Relaxed point defects in Mg2ZrO4 (C2/m)

Each is one defect in a periodic cell, named by the atoms that it adds and removes. Nearby atoms may have rearranged, and its site needn't be the most stable one. Unless it was free, the lattice is the bulk crystal's, which may come from another functional.

One interstitial Al atom (AlMg18O36Zr9, atomic moments summing to 0.5 μB), loosely relaxed in r2SCAN:
64
Lattice="-6.9105 -5.0003 4.9427 6.9105 -5.0003 -4.9427 9.5159 0 4.9518" pbc="T T T"
O 8.141 -4.997 -3.203
Mg 10.103 -4.956 -2.563
Mg 4.628 -3.338 -2.561
Mg 4.628 -6.674 -2.531
O 4.14 -5.007 -1.581
O 6.224 -6.756 -1.042
O 11.859 -4.979 -1.008
O 6.33 -3.329 -1.05
Al 2.632 -8.627 -0.118
Zr 5.51 -4.983 -0.003
Zr -0.001 -3.349 0.001
Zr 0.032 -0.067 0.018
Zr 5.354 -8.321 0.177
O -0.892 -8.334 0.973
O 10.131 -5.008 1.043
O 4.657 -3.335 1.042
O -0.866 -1.678 1.036
O -0.915 -4.986 1.052
O 4.718 -6.492 1.156
O 12.335 -6.631 1.53
O 1.259 -6.651 1.636
O 6.899 -4.976 1.554
O 1.316 -3.336 1.626
O 12.274 -3.32 1.648
O 6.91 -1.695 1.577
O 6.735 -8.328 1.663
Mg 8.609 -8.309 2.283
Mg 3.168 -6.714 2.321
Mg -2.307 -4.988 2.427
Mg 8.714 -4.988 2.387
Mg 3.203 -3.335 2.36
Mg 8.726 -1.701 2.398
Mg 6.346 -3.339 2.543
Mg 0.857 -8.309 2.633
Mg 6.333 -6.599 2.571
Mg 0.822 -4.974 2.619
Mg 11.793 -5.007 2.581
Mg 0.82 -1.705 2.637
O 8.215 -6.683 3.315
O 2.715 -5.023 3.322
O 2.718 -1.654 3.337
O 2.701 -8.317 3.43
O -2.754 -6.665 3.362
O 8.163 -3.355 3.382
O -3.016 -3.346 3.407
O 4.953 -6.668 3.949
O 10.352 -4.997 3.93
O -0.675 -4.916 3.907
O 4.901 -3.332 3.888
O 10.332 -1.772 3.88
O 10.634 -8.087 3.982
Zr 4.049 -5.036 4.89
Zr 4.07 -1.623 4.886
Zr 4.075 -8.318 4.973
Zr -1.39 -6.669 4.952
Zr 9.402 -6.621 5.001
O 3.202 -6.649 5.967
O 3.19 -3.315 5.972
O -2.166 -5.185 6.124
O 5.391 -5.007 6.49
Mg 4.785 -3.299 7.226
Mg 4.899 -6.64 7.548
Mg -0.539 -5.058 7.527
O 1.397 -4.959 8.239

One interstitial Al atom (AlMg18O36Zr9, charge +2, atomic moments summing to 0.5 μB), loosely relaxed in r2SCAN:
64
Lattice="-6.9105 -5.0003 4.9427 6.9105 -5.0003 -4.9427 9.5159 0 4.9518" pbc="T T T"
O 8.204 -4.991 -3.265
Mg 4.616 -6.636 -2.577
Mg 4.637 -3.375 -2.614
Mg 10.059 -4.953 -2.463
O 4.095 -5.006 -1.619
O 11.741 -4.978 -1.093
O 6.315 -3.585 -1.081
O 6.308 -6.69 -1.003
O 1.32 -8.366 -0.832
Zr -0.01 -6.643 0.021
Zr 5.349 -5.014 0.033
Zr 0.069 -3.331 -0.028
Zr 5.62 -8.283 0.065
Al 2.875 -7.953 0.103
Zr 10.891 -3.328 0.072
Zr 0.068 -0.06 0.062
O 4.243 -6.686 0.761
O 3.931 -9.229 0.869
O -0.818 -8.316 0.98
O 10.096 -5.01 1.047
O 4.685 -3.321 1.021
O -0.843 -1.668 1.031
O -0.76 -5.084 1.116
O 1.698 -6.955 1.257
O 12.312 -6.638 1.51
O 1.313 -3.355 1.616
O 12.293 -3.316 1.59
O 6.727 -1.543 1.635
O 6.714 -5.101 1.679
O 6.696 -8.336 1.763
Mg 8.631 -8.361 2.245
Mg 3.202 -3.326 2.33
Mg 8.66 -4.995 2.358
Mg 8.681 -1.655 2.372
Mg 3.295 -6.687 2.516
Mg 11.783 -4.998 2.537
Mg -2.265 -4.943 2.451
Mg 6.293 -3.32 2.538
Mg 0.847 -8.306 2.615
Mg 0.848 -5.013 2.624
Mg 0.835 -1.681 2.602
Mg 6.451 -6.668 2.804
O -2.655 -6.674 3.333
O 8.356 -6.745 3.305
O 2.711 -5.01 3.332
O 8.189 -3.325 3.324
O 2.698 -1.685 3.341
O 2.631 -8.294 3.482
O -2.959 -3.197 3.46
O 4.873 -6.677 3.88
O 10.377 -4.996 3.919
O -0.66 -4.833 3.925
O 4.891 -3.333 3.905
O 10.447 -1.691 3.951
Zr -1.143 -6.793 4.726
Zr 4.067 -5 4.927
Zr 4.044 -1.656 4.896
O 3.205 -6.627 6.003
O 3.223 -3.343 6.008
O 5.452 -5.003 6.497
Mg 4.851 -3.325 7.306
Mg 4.961 -6.653 7.527
Mg -0.471 -5.002 7.757
O 1.431 -4.947 8.281

One interstitial C atom (CMg18O36Zr9, charge +2), loosely relaxed in r2SCAN:
64
Lattice="-6.9105 -5.0003 4.9427 6.9105 -5.0003 -4.9427 9.5159 0 4.9518" pbc="T T T"
Mg 4.656 -6.618 -2.52
Mg 4.635 -3.352 -2.53
Mg 10.193 -5.005 -2.435
O 4.113 -4.99 -1.562
O 11.784 -5.011 -1.024
O 6.304 -3.378 -1.027
O 6.199 -6.701 -0.943
O 1.442 -8.463 -0.687
Zr 10.957 -6.649 0.031
Zr 0.087 -3.342 -0.021
Zr 5.466 -1.688 0.008
Zr 5.089 -8.35 0.077
Zr -0.078 -6.546 0.089
Zr 5.42 -5.016 0.058
Zr 10.949 -3.324 0.055
C 2.318 -8.763 0.286
O -0.784 -8.389 1.027
O -0.944 -4.999 0.961
O 1.734 -9.623 1.129
O 4.515 -6.61 1.104
O 10.104 -4.998 1.089
O 4.598 -3.337 1.072
O -0.729 -1.547 1.157
O 12.331 -6.619 1.55
O 6.625 -8.339 1.567
O 12.299 -3.339 1.599
O 6.82 -1.696 1.609
O 1.249 -6.621 1.678
O 6.787 -5.024 1.664
O 1.271 -3.383 1.669
Mg 8.484 -8.325 2.088
Mg 8.651 -1.709 2.324
Mg -2.268 -5.035 2.407
Mg 8.64 -5.018 2.381
Mg 3.181 -3.327 2.413
Mg 3.133 -6.65 2.454
Mg 6.276 -6.689 2.572
Mg 11.806 -4.996 2.575
Mg 6.304 -3.341 2.594
Mg 0.822 -8.254 2.653
Mg 0.828 -4.991 2.73
Mg 0.742 -1.895 2.798
O -2.739 -3.323 3.205
O 8.325 -6.788 3.312
O 2.656 -8.359 3.394
O -2.784 -6.696 3.361
O 2.678 -4.98 3.439
O 8.208 -3.332 3.401
O 2.603 -1.625 3.367
O 4.88 -6.676 3.932
O -0.697 -4.996 3.925
O 4.852 -3.306 3.924
O 10.417 -5.003 3.989
O 10.367 -1.642 3.95
Zr 9.313 -0.069 4.89
Zr 4.083 -5.019 4.956
O 3.204 -6.671 6.01
O -2.294 -5.124 6.064
O 3.253 -3.324 6.099
O 5.399 -5.034 6.532
Mg 4.959 -3.32 7.371
Mg 4.895 -6.673 7.519
Mg -0.653 -5.03 7.455
O 1.324 -4.94 8.19

One interstitial C atom (CMg18O36Zr9, charge +4), loosely relaxed in r2SCAN:
64
Lattice="-6.9105 -5.0003 4.9427 6.9105 -5.0003 -4.9427 9.5159 0 4.9518" pbc="T T T"
Mg 4.683 -6.476 -2.591
Mg 10.232 -4.978 -2.473
Mg 4.635 -3.353 -2.528
O 4.106 -4.971 -1.543
O 6.064 -6.83 -1.08
O 11.804 -5.01 -1.008
O 6.309 -3.386 -0.984
O 3.349 -8.543 -0.723
C 2.214 -8.81 -0.194
Zr 0.141 -3.342 -0.051
Zr 10.953 -6.636 -0.016
Zr 5.433 -1.728 0.04
Zr -0.089 -6.533 0.095
Zr 5.376 -5.014 0.092
Zr 10.954 -3.324 0.056
Zr 5.436 -8.366 0.194
O 1.954 -9.499 0.865
O -0.923 -4.965 0.969
O 4.571 -3.342 1.047
O -0.737 -8.421 1.094
O 4.573 -6.677 1.118
O 10.149 -5.024 1.096
O -0.704 -1.574 1.154
O 12.398 -6.681 1.595
O 1.289 -6.622 1.636
O 6.79 -5.034 1.639
O 1.31 -3.384 1.647
O 12.309 -3.337 1.59
O 6.837 -1.704 1.581
O 6.731 -8.34 1.668
Mg 8.572 -8.326 2.199
Mg 8.674 -1.71 2.3
Mg -2.25 -5.149 2.36
Mg 8.662 -5.018 2.361
Mg 3.181 -3.323 2.421
Mg 3.161 -6.652 2.456
Mg 11.801 -5.002 2.569
Mg 6.364 -3.346 2.617
Mg 0.816 -8.209 2.668
Mg 6.333 -6.654 2.662
Mg 0.831 -4.988 2.673
Mg 0.738 -1.928 2.774
O 8.303 -6.758 3.339
O 2.601 -1.587 3.339
O 2.662 -8.371 3.366
O -2.777 -6.711 3.37
O 2.676 -4.985 3.446
O 8.255 -3.33 3.376
O -0.792 -4.861 3.811
O 4.885 -6.664 3.944
O 4.861 -3.293 3.892
O 10.426 -5.031 3.987
O 10.397 -1.607 3.964
O 10.674 -8.406 4.054
Zr 4.082 -5.006 4.927
Zr 9.295 -0.078 4.898
O 3.256 -6.638 6.023
O 3.218 -3.305 6.032
O -2.204 -5.089 6.09
O 5.451 -4.946 6.589
Mg 4.788 -3.292 7.269
Mg 4.896 -6.661 7.508
Mg -0.611 -5.08 7.525
O 1.311 -4.972 8.22

One interstitial C atom (CMg18O36Zr9, charge -2), loosely relaxed in r2SCAN:
64
Lattice="-6.9105 -5.0003 4.9427 6.9105 -5.0003 -4.9427 9.5159 0 4.9518" pbc="T T T"
O 8.135 -5.075 -3.107
Mg 4.657 -6.626 -2.66
Mg 10.025 -5.018 -2.553
Mg 4.639 -3.335 -2.596
O 4.186 -5.008 -1.632
O 11.797 -5.009 -0.982
O 6.332 -3.337 -0.986
O 6.378 -6.674 -0.885
C 1.678 -8.335 -0.234
Zr 0.191 -9.906 -0.011
Zr 0.193 -6.764 -0.002
Zr 10.895 -6.692 0.044
Zr 5.49 -5.01 0.018
Zr 0.002 -3.336 0.045
Zr 10.933 -3.336 0.007
Zr 5.35 -8.33 0.05
O -0.882 -8.335 1.011
O 4.54 -6.631 1.046
O -0.792 -4.967 1.062
O 10.059 -5.001 1.052
O 4.607 -3.334 1.05
O -0.789 -1.7 1.064
O 6.684 -8.332 1.648
O 12.251 -6.698 1.641
O 6.786 -4.991 1.633
O 1.367 -3.333 1.63
O 12.269 -3.332 1.617
O 6.79 -1.679 1.631
O 1.228 -6.594 1.837
Mg -2.251 -5.043 2.288
Mg 8.561 -8.335 2.352
Mg 3.121 -6.651 2.402
Mg 3.205 -3.334 2.395
Mg 8.679 -5.015 2.467
Mg 8.681 -1.656 2.466
Mg 0.807 -8.335 2.561
Mg 6.319 -6.646 2.633
Mg 11.811 -5.007 2.589
Mg 0.805 -4.937 2.641
Mg 6.327 -3.334 2.603
Mg 0.803 -1.732 2.641
O -2.506 -3.334 3.17
O -2.726 -6.664 3.314
O 2.721 -8.339 3.357
O 8.154 -6.659 3.366
O 2.729 -4.975 3.365
O 8.173 -3.336 3.386
O 2.733 -1.69 3.364
O 10.17 -8.332 3.492
O 4.876 -6.66 3.948
O 10.397 -4.973 3.901
O 10.395 -1.695 3.9
O 4.923 -3.334 3.963
O -0.538 -4.993 4.054
Zr -1.415 -6.661 4.958
Zr 3.979 -4.976 4.988
O 2.976 -3.334 5.797
O 3.151 -6.669 5.994
O -2.36 -5.037 5.997
O 5.341 -4.971 6.579
Mg 4.9 -6.66 7.532
Mg -0.596 -5.023 7.571
Mg 5.09 -3.335 7.687
O 1.242 -5.012 8.305

One interstitial C atom (CMg18O36Zr9, charge -1, atomic moments summing to 0.6 μB), loosely relaxed in r2SCAN:
64
Lattice="-6.9105 -5.0003 4.9427 6.9105 -5.0003 -4.9427 9.5159 0 4.9518" pbc="T T T"
O 8.222 -4.999 -3.261
Mg 4.668 -6.645 -2.557
Mg 10.07 -4.99 -2.523
Mg 4.551 -3.373 -2.529
O 4.122 -5.041 -1.54
O 1.723 -7.22 -1.109
O 6.35 -6.669 -0.958
O 11.775 -4.983 -1.026
O 6.319 -3.363 -0.939
Zr 0.015 -9.942 0.033
Zr 0.055 -6.65 0.035
Zr 5.46 -5.032 0.054
Zr 10.913 -3.372 0.072
Zr -0.049 -3.313 0.053
Zr 5.453 -1.695 0.051
O -0.916 -8.319 1.13
O 4.575 -6.715 1.06
O 10.058 -5.072 1.065
O -0.844 -5.007 1.101
O 4.591 -3.361 1.082
O -0.815 -1.649 1.119
O 12.424 -6.648 1.428
O 6.796 -8.346 1.592
O 1.301 -6.676 1.701
O 6.779 -5.03 1.665
O 12.199 -3.39 1.689
O 1.317 -3.347 1.653
O 6.77 -1.673 1.65
Mg 8.651 -8.359 2.353
Mg 3.161 -6.707 2.427
Mg -2.249 -5.095 2.398
Mg 3.167 -3.358 2.418
Mg 8.667 -4.985 2.474
Mg 8.653 -1.672 2.471
Mg 0.783 -8.344 2.608
Mg 6.336 -6.705 2.615
Mg 0.818 -5.007 2.601
Mg 6.289 -3.352 2.599
Mg 0.823 -1.67 2.582
Mg 11.757 -5.142 2.657
O -2.645 -3.371 3.247
O 2.663 -8.348 3.429
O -2.802 -6.706 3.405
O 8.228 -6.711 3.358
O 2.694 -5.026 3.385
O 8.088 -3.323 3.42
O 2.711 -1.681 3.36
O 4.879 -6.724 3.936
O 10.283 -4.835 3.905
O 4.858 -3.375 3.916
O 10.301 -1.709 3.924
O -0.579 -5.056 3.976
C 10.657 -8.424 4.055
Zr 4.045 -1.677 4.944
Zr 4.036 -5.048 4.952
Zr -1.472 -3.352 4.951
O 3.145 -6.669 6.013
O -2.327 -4.996 6.004
O 3.249 -3.355 6.04
O 5.447 -5.096 6.47
Mg 5.071 -3.362 7.306
Mg -0.603 -4.996 7.535
Mg 4.844 -6.675 7.574
O 1.254 -4.977 8.313

One interstitial C atom (CMg18O36Zr9, charge +1, atomic moments summing to 0.6 μB), loosely relaxed in r2SCAN:
64
Lattice="-6.9105 -5.0003 4.9427 6.9105 -5.0003 -4.9427 9.5159 0 4.9518" pbc="T T T"
O 8.158 -4.941 -3.247
Mg 4.617 -6.622 -2.614
Mg 4.601 -3.313 -2.646
Mg 9.848 -4.96 -2.207
O 4.167 -4.96 -1.637
O 6.369 -6.594 -1.074
O 11.652 -4.958 -1.134
O 6.372 -3.312 -1.028
Zr 5.657 -8.198 -0.112
Zr 0.045 -9.959 0.015
Zr 10.898 -6.668 0.041
Zr 5.436 -4.974 0.021
O 3.677 -0.876 0.898
O -0.847 -8.27 1.019
O 4.658 -6.639 1.004
O -0.835 -4.955 1.01
O 10.084 -4.964 1.032
O 4.657 -3.356 1.025
O -0.848 -1.646 1.014
O 1.359 -6.614 1.538
O 1.353 -3.303 1.539
O 12.267 -6.642 1.605
O 6.804 -4.977 1.594
O 12.253 -3.291 1.595
O 6.663 -1.535 1.642
O 6.713 -8.383 1.65
Mg -2.272 -4.96 2.317
Mg 8.667 -8.325 2.391
Mg 3.208 -6.651 2.353
Mg 8.654 -4.964 2.368
Mg 3.198 -3.266 2.358
Mg 8.632 -1.602 2.364
Mg 0.795 -8.227 2.513
Mg 0.886 -4.961 2.517
Mg 0.811 -1.675 2.497
Mg 6.311 -6.642 2.572
Mg 11.795 -4.966 2.559
Mg 6.298 -3.295 2.553
O 8.186 -6.656 3.316
O -2.694 -6.636 3.271
O 2.743 -4.962 3.304
O -2.714 -3.309 3.339
O 8.183 -3.268 3.302
O 2.581 -8.205 3.454
O 2.575 -1.714 3.476
O 10.399 -8.312 3.92
O 4.885 -6.655 3.909
O -0.506 -4.974 3.936
O 10.356 -4.962 3.874
O 4.883 -3.27 3.909
O 10.415 -1.605 3.932
Zr -1.34 -6.742 4.827
Zr 9.522 -6.619 4.917
Zr 4.041 -4.961 4.914
Zr 9.524 -3.295 4.907
Zr 3.98 -8.254 4.983
C -2.803 -4.735 5.747
O 3.159 -6.596 5.989
O 3.166 -3.327 5.988
O 5.38 -4.958 6.521
Mg 4.907 -6.612 7.509
Mg 4.907 -3.314 7.521
Mg -0.538 -4.959 7.721
O 1.297 -4.968 8.338

One interstitial C atom (CMg18O36Zr9, charge +3, atomic moments summing to 0.4 μB), loosely relaxed in r2SCAN:
64
Lattice="-6.9105 -5.0003 4.9427 6.9105 -5.0003 -4.9427 9.5159 0 4.9518" pbc="T T T"
Mg 4.675 -6.634 -2.553
Mg 10.236 -4.982 -2.488
Mg 4.635 -3.358 -2.516
O 4.139 -5.022 -1.564
O 6.197 -6.754 -1.007
O 11.809 -5.008 -1.022
O 6.326 -3.378 -1.023
O 3.253 -8.372 -0.481
C 2.117 -8.75 -0.06
Zr 10.959 -6.635 -0.008
Zr 0.107 -3.353 -0.038
Zr 5.474 -1.704 0.011
Zr 5.402 -8.353 0.095
Zr 5.427 -5.008 0.069
Zr 10.965 -3.32 0.053
O 1.827 -9.542 0.943
O -0.918 -4.993 0.977
O 4.61 -3.34 1.046
O -0.785 -8.406 1.068
O 4.633 -6.642 1.134
O 10.13 -5.009 1.07
O -0.688 -1.572 1.185
O 6.721 -8.351 1.601
O 12.349 -6.663 1.592
O 1.307 -6.642 1.596
O 6.821 -5.012 1.633
O 1.327 -3.396 1.627
O 12.297 -3.34 1.617
O 6.842 -1.703 1.584
Mg 8.552 -8.335 2.163
Mg 8.674 -1.713 2.313
Mg 3.185 -6.652 2.424
Mg -2.251 -5.022 2.387
Mg 8.672 -5.014 2.37
Mg 3.206 -3.328 2.401
Mg 0.838 -8.23 2.634
Mg 6.313 -6.662 2.59
Mg 11.816 -5.008 2.585
Mg 6.344 -3.341 2.597
Mg 0.865 -5.011 2.655
Mg 0.768 -1.914 2.741
O 2.687 -8.359 3.349
O 8.291 -6.769 3.311
O 2.626 -1.597 3.318
O -2.755 -6.674 3.352
O 2.708 -4.996 3.416
O 8.226 -3.33 3.391
O -0.667 -4.952 3.877
O 4.868 -3.301 3.904
O 10.355 -1.622 3.945
O 4.925 -6.668 3.955
O 10.396 -5.026 3.963
O 10.61 -8.437 4.084
Zr 4.095 -5.021 4.934
Zr 9.251 -0.087 4.899
Zr 9.394 -6.556 5.032
O 3.23 -6.654 6
O 3.229 -3.311 6.037
O -2.221 -5.088 6.052
O 5.403 -4.969 6.606
Mg 4.816 -3.296 7.321
Mg 4.903 -6.663 7.531
Mg -0.628 -5.063 7.479
O 1.283 -4.97 8.206

One interstitial C atom (CMg36O72Zr18), loosely relaxed in r2SCAN:
127
Lattice="-10.951 6.667 -0.0061 -5.4755 -11.6673 -0.003 -8.3456 -1.6668 9.8884" pbc="T T T"
Zr -5.475 -8.34 -0.002
Zr -16.441 -4.994 0.03
Zr -5.486 -5.015 0.006
Zr -5.473 -1.688 0.001
Zr -10.918 0.054 0.002
Zr -5.492 1.624 0.026
O -12.057 -5.149 0.911
O -6.369 -9.97 1.029
O -11.786 -8.354 1.026
O -6.363 -6.673 1.017
O -6.36 -3.344 1.033
O -6.329 -0.01 1.046
O -11.786 1.727 1.028
O -11.836 4.997 1.032
C -12.503 -3.932 1.073
O -11.707 -1.45 1.087
O -9.632 -9.999 1.611
O -9.71 -6.59 1.648
O -4.158 -5.021 1.607
O -9.703 -3.377 1.648
O -15.103 -1.686 1.59
O -4.163 -1.683 1.609
O -9.546 0.058 1.581
O -9.598 3.357 1.591
O -15.223 -4.996 1.719
Mg -13.216 -1.816 2.316
Mg -7.778 -9.991 2.395
Mg -13.223 -8.302 2.386
Mg -7.767 -6.644 2.372
Mg -7.779 -3.318 2.381
Mg -7.744 0.017 2.404
Mg -13.221 1.634 2.352
Mg -13.25 4.985 2.381
Mg -10.136 -1.617 2.524
Mg -10.128 -8.323 2.561
Mg -15.633 -6.705 2.58
Mg -4.628 -3.353 2.57
Mg -15.663 -3.289 2.597
Mg -15.541 -0.028 2.574
Mg -4.635 -0.012 2.569
Mg -10.073 1.692 2.555
Mg -10.063 -4.978 2.734
Mg -13.459 -4.947 2.661
O -8.262 -11.677 3.345
O -8.263 -8.296 3.33
O -8.25 -1.662 3.348
O -13.67 -0.052 3.308
O -13.717 3.301 3.334
O -13.795 -6.703 3.438
O -8.212 -4.986 3.364
O -8.219 1.692 3.368
O -13.933 -3.27 3.627
O -11.528 -8.312 3.918
O -17.045 -6.672 3.907
O -11.643 -4.976 3.859
O -17.089 -3.319 3.896
O -6.043 -3.32 3.921
O -11.525 -1.728 3.922
O -16.988 0.006 3.904
O -6.055 0.002 3.917
O -11.511 1.66 3.893
Zr -17.894 -5.001 4.936
Zr -17.885 -1.651 4.936
Zr -12.364 -0.023 4.908
Zr -12.387 3.315 4.928
Zr -12.372 -9.995 4.954
Zr -12.404 -6.682 4.984
Zr -6.875 -4.993 4.957
Zr -12.431 -3.301 5.003
Zr -6.918 -1.665 4.955
O -13.228 -8.338 6.004
O -18.719 -6.684 5.967
O -7.767 -6.645 5.969
O -13.225 -5.024 6.032
O -18.726 -3.321 5.968
O -7.765 -3.334 5.989
O -13.217 -1.619 6.03
O -7.754 0.004 5.987
O -13.228 1.647 5.968
O -16.508 -8.346 6.505
O -11.039 -6.657 6.542
O -16.535 -4.996 6.521
O -16.521 -1.644 6.513
O -11.017 -0.007 6.509
O -16.508 1.679 6.541
O -16.529 4.995 6.547
O -11.05 -9.993 6.561
O -11.072 -3.324 6.582
Mg -14.659 -8.34 7.326
Mg -20.135 -6.687 7.299
Mg -9.174 -6.637 7.333
Mg -14.675 -5.004 7.329
Mg -20.134 -3.29 7.316
Mg -9.198 -3.311 7.337
Mg -14.667 -1.659 7.324
Mg -9.177 -0.008 7.326
Mg -14.653 1.649 7.301
Mg -11.509 -11.667 7.524
Mg -11.517 -8.322 7.53
Mg -16.988 -6.684 7.457
Mg -11.535 -4.997 7.527
Mg -16.994 -3.312 7.46
Mg -11.535 -1.641 7.521
Mg -16.999 0.011 7.501
Mg -11.507 1.65 7.458
Mg -17.005 3.337 7.522
O -20.55 -5.002 8.232
O -15.135 -10.008 8.275
O -15.143 -6.672 8.277
O -9.669 -4.977 8.293
O -15.142 -3.33 8.278
O -9.677 -1.651 8.316
O -20.607 -1.632 8.283
O -15.133 0.004 8.29
O -15.121 3.318 8.29
O -18.359 -6.746 8.83
O -18.394 -3.243 8.807
O -18.413 0.091 8.826
O -12.904 1.641 8.845
O -12.937 -11.677 8.878
O -12.957 -8.329 8.864
O -12.956 -5.008 8.882
O -12.954 -1.679 8.878
O -18.417 3.388 8.869
Zr -19.2 -8.417 9.81
Zr -19.146 -4.946 9.768
Zr -19.278 1.7 9.877

One interstitial Ni atom (Mg18NiO36Zr9, charge +2), loosely relaxed in r2SCAN:
64
Lattice="-6.9105 -5.0003 4.9427 6.9105 -5.0003 -4.9427 9.5159 0 4.9518" pbc="T T T"
O 8.24 -5.018 -3.321
Mg 4.623 -6.653 -2.553
Mg 10.109 -5.002 -2.552
Mg 4.631 -3.316 -2.594
O 4.168 -4.982 -1.62
O 6.305 -6.713 -1.027
O 11.816 -4.992 -1.018
O 6.357 -3.353 -1.017
O 1.204 -8.257 -0.819
Ni 2.747 -7.503 0.003
Zr 5.48 -4.977 -0.035
Zr 10.929 -3.353 0.043
Zr 0.049 -3.315 -0.03
Zr 5.447 -1.686 0.036
Zr 0.019 -0.023 0.039
O 4.288 -6.746 0.822
O -0.807 -8.286 1.033
O 10.102 -5.009 1.034
O 4.621 -3.344 1.025
O -0.858 -1.648 1.026
O -0.795 -5.05 1.093
O 1.579 -6.755 1.383
O 12.317 -6.663 1.574
O 6.723 -5.076 1.646
O 1.336 -3.328 1.589
O 12.292 -3.324 1.594
O 6.819 -1.656 1.613
O 6.701 -8.283 1.676
Mg 8.593 -8.34 2.217
Mg 8.675 -4.984 2.347
Mg -2.277 -5.006 2.426
Mg 3.198 -3.341 2.391
Mg 8.684 -1.656 2.383
Mg 3.28 -6.666 2.522
Mg 0.861 -4.992 2.525
Mg 0.871 -8.35 2.558
Mg 11.813 -5 2.565
Mg 6.327 -3.342 2.574
Mg 0.863 -1.682 2.597
Mg 6.415 -6.66 2.743
O 8.307 -6.716 3.283
O 8.192 -3.342 3.346
O 2.693 -8.339 3.382
O -2.751 -6.672 3.357
O 2.666 -5.009 3.38
O 2.718 -1.674 3.364
O -2.994 -3.25 3.562
O 4.87 -6.658 3.874
O -0.621 -4.952 3.857
O 10.375 -4.975 3.908
O 4.884 -3.348 3.895
O 10.388 -1.658 3.931
Zr 9.469 -6.62 4.928
Zr 4.047 -4.997 4.949
Zr 4.077 -1.651 4.913
Zr -1.367 -3.377 4.969
O 3.216 -6.653 6.001
O -2.271 -5.025 5.991
O 3.225 -3.34 6.026
O 5.432 -4.993 6.518
Mg 4.82 -3.336 7.375
Mg 4.903 -6.659 7.511
Mg -0.576 -5.015 7.556
O 1.376 -4.924 8.257

One interstitial Ni atom (Mg18NiO36Zr9, charge +4, atomic moments summing to 1.8 μB), loosely relaxed in r2SCAN:
64
Lattice="-6.9105 -5.0003 4.9427 6.9105 -5.0003 -4.9427 9.5159 0 4.9518" pbc="T T T"
O 8.245 -5.039 -3.324
Mg 4.612 -6.657 -2.552
Mg 4.617 -3.356 -2.582
Mg 10.105 -5.031 -2.525
O 4.118 -5.012 -1.599
O 6.257 -6.743 -1.043
O 11.786 -5.012 -1.023
O 6.334 -3.387 -1.007
O 1.186 -8.226 -0.828
Ni 2.728 -7.525 0.011
Zr 5.451 -4.985 -0.032
Zr 10.918 -3.364 0.046
Zr 0.048 -3.326 -0.026
Zr 5.408 -1.722 0.044
Zr 0.004 -0.07 0.05
O 4.27 -6.825 0.849
O 10.102 -5.036 1.049
O 4.592 -3.368 1.029
O -0.883 -1.664 1.024
O -0.803 -8.31 1.058
O -0.793 -5.074 1.102
O 1.628 -6.812 1.312
O 12.309 -6.694 1.576
O 6.682 -5.115 1.643
O 1.311 -3.341 1.599
O 12.274 -3.343 1.599
O 6.694 -8.318 1.692
O 6.782 -1.679 1.652
Mg 8.585 -8.361 2.208
Mg 8.626 -5.02 2.294
Mg -2.283 -5.067 2.403
Mg 3.173 -3.372 2.392
Mg 8.681 -1.667 2.383
Mg 0.844 -8.395 2.572
Mg 3.277 -6.683 2.551
Mg 0.832 -4.987 2.554
Mg 11.777 -5.019 2.552
Mg 6.293 -3.386 2.585
Mg 0.841 -1.693 2.606
Mg 6.388 -6.691 2.758
O 8.279 -6.734 3.275
O 8.194 -3.374 3.314
O 2.664 -8.356 3.394
O -2.766 -6.707 3.362
O 2.639 -5.036 3.386
O 2.7 -1.705 3.373
O -3.086 -3.237 3.653
O 4.848 -6.686 3.886
O -0.661 -4.976 3.854
O 10.356 -4.994 3.919
O 4.858 -3.372 3.901
O 10.383 -1.682 3.94
Zr 9.392 -6.652 4.926
Zr 4.06 -1.685 4.922
Zr 4.033 -5.024 4.956
Zr -1.33 -3.4 4.985
O 3.208 -6.678 6.012
O -2.295 -5.055 5.993
O 3.217 -3.364 6.026
O 5.424 -5.011 6.528
Mg 4.785 -3.365 7.364
Mg 4.889 -6.676 7.521
Mg -0.561 -5.033 7.615
O 1.383 -4.936 8.265

One interstitial Ni atom (Mg18NiO36Zr9), loosely relaxed in r2SCAN:
64
Lattice="-6.9105 -5.0003 4.9427 6.9105 -5.0003 -4.9427 9.5159 0 4.9518" pbc="T T T"
O 8.431 -4.883 -3.5
Mg 4.647 -3.353 -2.564
Mg 4.629 -6.672 -2.5
Mg 10.196 -4.968 -2.53
O 4.13 -4.997 -1.575
O 6.253 -6.731 -1.058
O 6.371 -3.387 -1.055
O 11.836 -4.984 -1.014
Ni 2.582 -8.828 -0.017
Zr -0.036 -6.622 0.028
Zr 10.953 -6.633 -0.016
Zr 5.501 -5.03 -0.004
Zr -0.004 -3.32 0.013
Zr 5.536 -1.715 -0.004
Zr 5.326 -8.386 0.14
O -0.819 -8.355 1.035
O -0.908 -4.953 1.042
O 4.65 -3.342 1.033
O 4.647 -6.592 1.117
O 10.113 -4.992 1.062
O -0.808 -1.605 1.084
O 12.317 -6.653 1.567
O 6.846 -5 1.584
O 1.332 -3.308 1.607
O 12.296 -3.325 1.618
O 6.915 -1.725 1.551
O 6.752 -8.336 1.652
O 1.267 -6.607 1.659
Mg 8.634 -8.311 2.367
Mg 3.152 -6.653 2.367
Mg 8.679 -4.996 2.399
Mg 3.205 -3.302 2.37
Mg 8.718 -1.701 2.382
Mg -2.304 -4.979 2.45
Mg 0.832 -1.63 2.543
Mg 0.876 -8.316 2.552
Mg 6.316 -6.643 2.577
Mg 11.799 -4.996 2.577
Mg 0.821 -4.934 2.621
Mg 6.339 -3.343 2.551
O -2.733 -6.687 3.347
O 2.687 -1.618 3.345
O 2.718 -8.315 3.385
O 8.168 -6.652 3.373
O 2.71 -4.974 3.352
O 8.178 -3.341 3.382
O -3.028 -3.318 3.522
O 10.317 -8.272 3.842
O 4.924 -6.647 3.946
O 10.372 -4.992 3.94
O -0.68 -4.937 3.889
O 4.893 -3.302 3.889
O 10.359 -1.7 3.885
Zr 4.053 -4.997 4.924
Zr 4.07 -8.313 4.965
O 3.214 -6.645 5.976
O 3.179 -3.306 5.972
O -2.136 -5.19 6.119
O 5.391 -4.977 6.527
Mg 4.779 -3.303 7.368
Mg 4.919 -6.648 7.529
Mg -0.553 -5.068 7.504
O 1.304 -5.015 8.253
Zr 2.617 -4.992 9.831
